Relaxed structures: P63/mmc Na3Sb(0001) on R-3c Al2O3(0001)

3 cells of Na3Sb(0001) on 4 of Al2O3(0001), with [1-100] along [1-210]; the film is strained by +3.5% and +3.5% in the plane and −0.6% along its normal. The learned potential PET-MAD placed the film on the substrate, for up to three pairs of terminations. DFT then relaxed up to 6 Å on each side of the interface, with the rest of the substrate held and the rest of the film rigid, and the same atoms of each slab alone.

The interface (64 Al, 45 Na, 96 O and 15 Sb atoms), relaxed in r2SCAN+rVV10:
220
Lattice="9.4981 0 0 -4.7491 8.2256 0 0 0 51.84" pbc="T T F"
Al 0.001 2.742 6.634
Al 4.75 2.742 6.634
Al -2.374 6.855 6.634
Al 2.375 6.855 6.634
O 3.249 0.062 6.827
O 7.998 0.062 6.827
O 0.804 1.268 6.827
O 5.553 1.268 6.827
O 3.071 2.781 6.826
O 7.82 2.781 6.826
O 0.875 4.175 6.827
O 5.624 4.175 6.827
O -1.571 5.381 6.827
O 3.178 5.381 6.827
O 0.697 6.894 6.826
O 5.446 6.894 6.826
Al 2.375 1.37 7.709
Al 7.124 1.37 7.709
Al 0 5.483 7.709
Al 4.749 5.483 7.709
Al 0 0 7.973
Al 4.749 0 7.973
Al -2.374 4.112 7.973
Al 2.375 4.112 7.973
O 1.637 0.089 8.973
O 6.386 0.089 8.973
O 3.853 1.371 8.975
O 8.602 1.371 8.975
O 1.634 2.649 8.973
O 6.383 2.649 8.973
O -0.737 4.202 8.973
O 4.012 4.202 8.973
O 1.478 5.484 8.975
O 6.227 5.484 8.975
O -0.74 6.762 8.973
O 4.009 6.762 8.973
Al 0 2.741 9.848
Al 4.749 2.741 9.848
Al -2.375 6.854 9.848
Al 2.375 6.854 9.848
Al 2.374 1.371 10.305
Al 7.123 1.371 10.305
Al 0 5.484 10.305
Al 4.749 5.484 10.305
O 0.727 1.482 11.151
O 5.476 1.482 11.151
O -1.454 2.742 11.151
O 3.295 2.742 11.151
O 0.727 4.001 11.151
O 5.476 4.001 11.151
O -1.647 5.595 11.151
O 3.102 5.595 11.151
O -3.829 6.855 11.151
O 0.92 6.855 11.151
O -1.647 8.114 11.151
O 3.102 8.114 11.151
Al 0 0 11.989
Al 4.749 0 11.989
Al -2.375 4.113 11.989
Al 2.375 4.113 11.989
Al 0 2.742 12.471
Al 4.749 2.742 12.471
Al -2.375 6.855 12.471
Al 2.374 6.855 12.471
O 1.454 0 13.309
O 6.203 0 13.309
O -0.727 1.26 13.309
O 4.022 1.26 13.309
O 1.647 2.853 13.309
O 6.396 2.853 13.309
O -0.92 4.113 13.309
O 3.829 4.113 13.309
O -3.102 5.372 13.309
O 1.647 5.372 13.309
O -0.727 6.966 13.309
O 4.022 6.966 13.309
Al 2.374 1.371 14.147
Al 7.124 1.371 14.147
Al 0 5.484 14.147
Al 4.749 5.484 14.147
Al 0 0 14.63
Al 4.749 0 14.63
Al -2.375 4.113 14.63
Al 2.375 4.113 14.63
O 3.102 0.111 15.468
O 7.851 0.111 15.468
O 0.92 1.371 15.468
O 5.669 1.371 15.468
O 3.102 2.631 15.468
O 7.851 2.631 15.468
O 0.727 4.224 15.468
O 5.476 4.224 15.468
O -1.454 5.484 15.468
O 3.295 5.484 15.468
O 0.727 6.743 15.468
O 5.476 6.743 15.468
Al 0 2.742 16.306
Al 4.749 2.742 16.306
Al -2.375 6.855 16.306
Al 2.374 6.855 16.306
Al 2.374 1.371 16.789
Al 7.124 1.371 16.789
Al 0 5.484 16.789
Al 4.749 5.484 16.789
O -0.727 1.482 17.627
O 4.022 1.482 17.627
O 1.454 2.742 17.627
O 6.203 2.742 17.627
O -0.727 4.001 17.627
O 4.022 4.001 17.627
O -3.102 5.595 17.627
O 1.647 5.595 17.627
O -0.92 6.855 17.627
O 3.829 6.855 17.627
O -3.102 8.114 17.627
O 1.647 8.114 17.627
Al -0.015 0.032 18.485
Al 2.375 4.113 18.469
Al 7.104 4.086 18.484
Al 0.033 8.223 18.485
Al -2.374 6.853 18.809
Al 4.738 2.739 18.97
Al 0 2.754 18.97
Al 2.383 6.846 18.972
O 8.056 0.006 19.79
O 5.476 1.245 19.789
O 0.734 1.272 19.79
O 3.083 2.835 19.796
O 7.833 2.858 19.787
O 0.911 4.14 19.8
O 5.652 4.117 19.798
O 3.128 5.367 19.801
O 0.732 6.951 19.796
O -1.665 5.487 19.869
O -3.909 6.917 19.875
O -1.548 8.152 19.864
Al 2.344 1.417 20.804
Al 7.12 1.37 20.797
Al 4.72 5.439 20.829
Al 0.055 5.485 20.82
Al 4.795 0.01 21.118
Al 9.457 0.032 21.122
Al 2.374 4.117 21.069
Al 7.104 4.06 21.111
Al -2.382 6.858 21.32
O 1.575 0.077 21.924
O 3.864 1.332 21.904
O -0.782 4.194 21.904
O 6.282 5.441 21.948
O -0.733 6.82 21.932
O 4.031 6.794 21.92
O 6.368 0.074 21.962
O 8.622 1.372 21.957
O 1.637 2.723 22.001
O 6.362 2.673 21.962
O 3.947 4.17 22.012
O 1.54 5.453 22.015
Al 4.722 2.684 22.598
Al -0.033 2.772 22.6
Al 2.424 6.88 22.61
Na 2.332 1.09 23.717
Na -0.638 5.546 23.727
Na 7.13 1.41 23.807
Na 5.103 5.546 23.839
Na 2.336 4.181 23.895
Sb 4.51 2.473 25.292
Sb -0.133 3.05 25.295
Sb 2.862 6.961 25.288
Na 0.09 7.737 26.064
Na 0.776 0.302 26.487
Na 2.271 4.298 26.748
Na 7.065 1.756 26.763
Na -1.108 4.506 28.013
Na 3.759 1.884 28.262
Na 3.392 7.011 28.308
Na 0.444 1.781 29.797
Sb 6.776 1.78 29.798
Sb 2.027 4.522 29.798
Na 5.192 4.522 29.797
Sb -2.722 7.264 29.798
Na 0.443 7.264 29.797
Na 3.608 1.78 31.368
Na -1.141 4.522 31.368
Na 3.608 7.264 31.368
Na 6.772 1.778 32.914
Na 2.023 4.52 32.914
Na -2.727 7.262 32.914
Na 0.44 1.78 34.482
Sb 3.609 1.783 34.484
Sb -1.14 4.525 34.484
Na 5.189 4.522 34.482
Na 0.44 7.264 34.482
Sb 3.609 7.267 34.484
Na 6.773 1.779 36.056
Na 2.024 4.521 36.056
Na -2.725 7.263 36.056
Na 3.609 1.781 37.6
Na -1.14 4.523 37.6
Na 3.609 7.265 37.6
Na 0.444 1.781 39.169
Sb 6.776 1.78 39.171
Sb 2.027 4.522 39.171
Na 5.192 4.522 39.169
Sb -2.722 7.264 39.171
Na 0.443 7.264 39.169
Na 3.608 1.78 40.74
Na -1.141 4.522 40.74
Na 3.608 7.264 40.74
Na 6.767 1.779 42.232
Na 2.018 4.521 42.232
Na -2.731 7.262 42.232
Na 0.442 1.784 43.754
Na 5.191 4.526 43.754
Na 0.442 7.268 43.754
Sb 3.611 1.784 43.923
Sb -1.138 4.526 43.923
Sb 3.611 7.267 43.923
Na 6.779 1.785 45.296
Na 2.03 4.527 45.296
Na -2.719 7.268 45.296

The strained slab of P63/mmc Na3Sb(0001) alone (45 Na and 15 Sb atoms), relaxed in r2SCAN+rVV10:
60
Lattice="9.4981 0 0 -4.7491 8.2256 0 0 0 35.84" pbc="T T F"
Na 6.426 1.503 7.148
Na 1.893 4.946 7.138
Na -2.289 7.148 7.138
Na 0.413 1.789 7.945
Sb 3.523 1.761 8.463
Sb -1.109 4.51 8.464
Sb 3.564 7.335 8.483
Na 5.165 4.535 8.633
Na 0.414 7.275 9.172
Na 1.815 4.086 10.141
Na -3.046 7.656 10.136
Na 7.277 1.845 10.151
Na 3.812 1.784 11.595
Na -1.276 4.74 11.597
Na 3.466 7.073 11.611
Na 0.416 1.784 13.203
Sb 6.748 1.784 13.204
Sb 1.999 4.525 13.204
Na 5.165 4.526 13.203
Sb -2.75 7.267 13.204
Na 0.416 7.267 13.203
Na 3.58 1.783 14.774
Na -1.169 4.525 14.774
Na 3.58 7.267 14.774
Na 6.744 1.782 16.32
Na 1.995 4.524 16.32
Na -2.754 7.265 16.32
Na 0.412 1.783 17.888
Sb 3.581 1.786 17.89
Sb -1.168 4.528 17.89
Na 5.162 4.525 17.888
Na 0.412 7.267 17.888
Sb 3.581 7.27 17.89
Na 6.745 1.782 19.462
Na 1.996 4.524 19.462
Na -2.753 7.266 19.462
Na 3.581 1.784 21.006
Na -1.168 4.526 21.006
Na 3.581 7.268 21.006
Na 0.416 1.784 22.575
Sb 6.748 1.784 22.577
Sb 1.999 4.525 22.577
Na 5.165 4.526 22.575
Sb -2.75 7.267 22.577
Na 0.416 7.267 22.575
Na 3.58 1.783 24.147
Na -1.169 4.525 24.147
Na 3.58 7.267 24.147
Na 6.739 1.782 25.637
Na 1.99 4.524 25.637
Na -2.759 7.266 25.637
Na 0.414 1.787 27.16
Na 5.164 4.529 27.16
Na 0.414 7.271 27.16
Sb 3.583 1.787 27.329
Sb -1.166 4.529 27.329
Sb 3.583 7.271 27.329
Na 6.751 1.788 28.702
Na 2.002 4.53 28.702
Na -2.747 7.271 28.702
